Relaxed structures: R-3m Bi(0001) on I-42d MgGeP2(110)

7 cells of Bi(0001) on 3 of MgGeP2(110), with [10-10] along [1-10]; the film is strained by +3.7% and +0.3% in the plane and −2.5% along its normal. The learned potential PET-MAD placed the film on the substrate, for up to three pairs of terminations. DFT then relaxed up to 6 Å on each side of the interface, with the rest of the substrate held and the rest of the film rigid, and the same atoms of each slab alone.

The interface (Bi42Ge27Mg27P54), relaxed in r2SCAN+rVV10:
150
Lattice="4.9471 6.4462 0 -15.0726 6.4462 0 0 0 43.2" pbc="T T F"
P -8.509 3.839 7.189
P -1.835 3.839 7.189
P -10.235 10.285 7.189
P -12.502 7.289 7.561
P -5.828 7.289 7.561
P 0.845 7.289 7.561
Mg -8.159 6.226 7.865
Mg -1.486 6.226 7.865
Mg -9.885 12.672 7.865
Ge -3.73 3.086 7.992
Ge -12.13 9.532 7.992
Ge -5.456 9.532 7.992
P -5.184 4.101 9.445
P 1.49 4.101 9.445
P -6.91 10.548 9.445
Mg -0.878 3.228 9.499
Mg -9.277 9.674 9.499
Mg -2.604 9.674 9.499
Ge -11.708 6.43 9.577
Ge -5.035 6.43 9.577
Ge 1.638 6.43 9.577
P -1.105 0.72 9.762
P -9.504 7.166 9.762
P -2.831 7.166 9.762
P -12.834 7.145 11.505
P -6.16 7.145 11.505
P 0.513 7.145 11.505
Mg -4.205 3.22 11.648
Mg 2.468 3.22 11.648
Mg -5.932 9.666 11.648
P -8.492 4.115 11.73
P -1.818 4.115 11.73
Ge -15.049 6.443 11.659
Ge -8.376 6.443 11.659
Ge -1.702 6.443 11.659
P -10.218 10.561 11.73
P -0.975 0.903 13.551
P -9.375 7.349 13.551
P -2.701 7.349 13.551
Ge -7.536 3.223 13.673
Ge -0.863 3.223 13.673
Mg -11.736 6.446 13.673
Mg -5.063 6.446 13.673
Mg 1.61 6.446 13.673
Ge -9.262 9.669 13.673
P -5.324 3.932 13.796
P 1.349 3.932 13.796
P -7.05 10.378 13.796
P -8.661 3.932 15.582
P -1.988 3.932 15.582
P -10.387 10.378 15.582
Mg 0 0 15.704
Ge -4.2 3.223 15.704
Ge 2.474 3.223 15.704
Mg -8.399 6.446 15.704
Mg -1.726 6.446 15.704
Ge -5.926 9.669 15.704
P -12.711 7.349 15.827
P -6.038 7.349 15.827
P 0.635 7.349 15.827
P -5.175 4.126 17.613
P 1.498 4.126 17.613
P -6.901 10.572 17.613
Mg -7.536 3.223 17.736
Mg -0.863 3.223 17.736
Ge -11.736 6.446 17.736
Ge -5.063 6.446 17.736
Ge 1.61 6.446 17.736
Mg -9.262 9.669 17.736
P -1.125 0.709 17.858
P -9.524 7.155 17.858
P -2.851 7.155 17.858
P -6.218 7.171 19.639
Mg -4.178 3.213 19.721
Ge -1.722 6.425 19.746
P -12.845 7.118 19.69
P 0.49 7.144 19.651
Ge -8.421 6.423 19.765
Mg -12.596 9.653 19.774
Mg -6.012 9.71 19.841
Ge -10.122 12.865 19.765
P -8.562 4.102 19.876
P -1.824 4.105 19.896
P -10.223 10.54 19.915
P -2.732 7.324 21.625
P -0.97 0.887 21.678
P -9.393 7.308 21.688
Ge -0.847 3.22 21.823
P -5.378 3.975 21.84
Mg -5.107 6.497 21.806
Mg 1.592 6.48 21.841
Ge -2.637 9.64 21.792
P 1.346 3.975 21.935
Mg -11.765 6.464 21.934
Ge -9.288 9.631 21.868
P -7.072 10.369 22.102
Ge -4.038 2.868 23.265
Mg -9.928 12.726 23.642
Mg -8.208 6.287 23.66
Mg -1.723 6.347 23.688
Ge -5.762 9.282 23.724
P -8.544 3.727 23.84
P -1.966 3.763 23.803
Ge -12.601 9.559 23.761
P -10.348 10.214 23.86
P -5.858 7.05 24.118
P 0.63 7.28 24.086
P -12.646 7.327 24.171
Bi -10.439 7.532 26.084
Bi 1.251 3.945 26.339
Bi -6.565 4.839 26.404
Bi -2.993 2.059 26.496
Bi -2.464 6.738 26.567
Bi -6.075 9.514 26.592
Bi -9.596 12.141 26.628
Bi -7.704 7.25 27.922
Bi -11.265 9.906 27.943
Bi -0.309 1.814 28.035
Bi 0.22 6.446 28.024
Bi -3.351 9.258 28.023
Bi -3.997 4.57 28.085
Bi -11.849 5.598 28.056
Bi -5.019 6.988 30.336
Bi -1.385 4.242 30.385
Bi -9.247 5.162 30.397
Bi 2.896 6.074 30.371
Bi -12.877 7.924 30.389
Bi -0.714 8.793 30.371
Bi -8.579 9.738 30.377
Bi -3.026 2.099 31.945
Bi 1.248 3.941 31.945
Bi -6.626 4.862 31.945
Bi -2.352 6.703 31.945
Bi -10.225 7.624 31.945
Bi -5.952 9.466 31.945
Bi -9.552 12.229 31.945
Bi -0.383 1.821 34.456
Bi -3.982 4.583 34.456
Bi -11.856 5.504 34.456
Bi 0.291 6.425 34.456
Bi -7.582 7.346 34.456
Bi -3.309 9.188 34.456
Bi -11.182 10.109 34.456
Bi -5.612 2.456 36.014
Bi -1.338 4.298 36.014
Bi -9.211 5.219 36.014
Bi 2.935 6.14 36.014
Bi -4.938 7.061 36.014
Bi -12.811 7.981 36.014
Bi -8.538 9.823 36.014

The strained slab of R-3m Bi(0001) alone (Bi42), relaxed in r2SCAN+rVV10:
42
Lattice="4.9471 6.4462 0 -15.0726 6.4462 0 0 0 23.04" pbc="T T F"
Bi -3.12 2.047 6.709
Bi 1.153 3.888 6.709
Bi -6.72 4.81 6.709
Bi -2.446 6.651 6.709
Bi -10.32 7.572 6.709
Bi -6.046 9.414 6.709
Bi -9.646 12.176 6.709
Bi -0.489 1.75 8.294
Bi -4.089 4.513 8.294
Bi -11.962 5.434 8.294
Bi 0.185 6.354 8.294
Bi -7.689 7.276 8.294
Bi -3.415 9.117 8.294
Bi -11.288 10.038 8.294
Bi -1.437 4.237 10.713
Bi -9.31 5.157 10.712
Bi 2.836 6.078 10.712
Bi -5.037 6.999 10.712
Bi -12.91 7.92 10.712
Bi -0.764 8.841 10.712
Bi -8.637 9.762 10.713
Bi -3.076 2.104 12.277
Bi 1.198 3.945 12.277
Bi -6.675 4.866 12.277
Bi -2.402 6.708 12.277
Bi -10.275 7.629 12.277
Bi -6.002 9.471 12.277
Bi -9.601 12.233 12.277
Bi -0.433 1.826 14.788
Bi -4.032 4.588 14.788
Bi -11.905 5.509 14.788
Bi 0.241 6.43 14.788
Bi -7.632 7.351 14.788
Bi -3.358 9.193 14.788
Bi -11.232 10.114 14.788
Bi -5.662 2.461 16.346
Bi -1.388 4.303 16.346
Bi -9.261 5.224 16.346
Bi 2.885 6.144 16.346
Bi -4.988 7.065 16.346
Bi -12.861 7.986 16.346
Bi -8.588 9.828 16.346
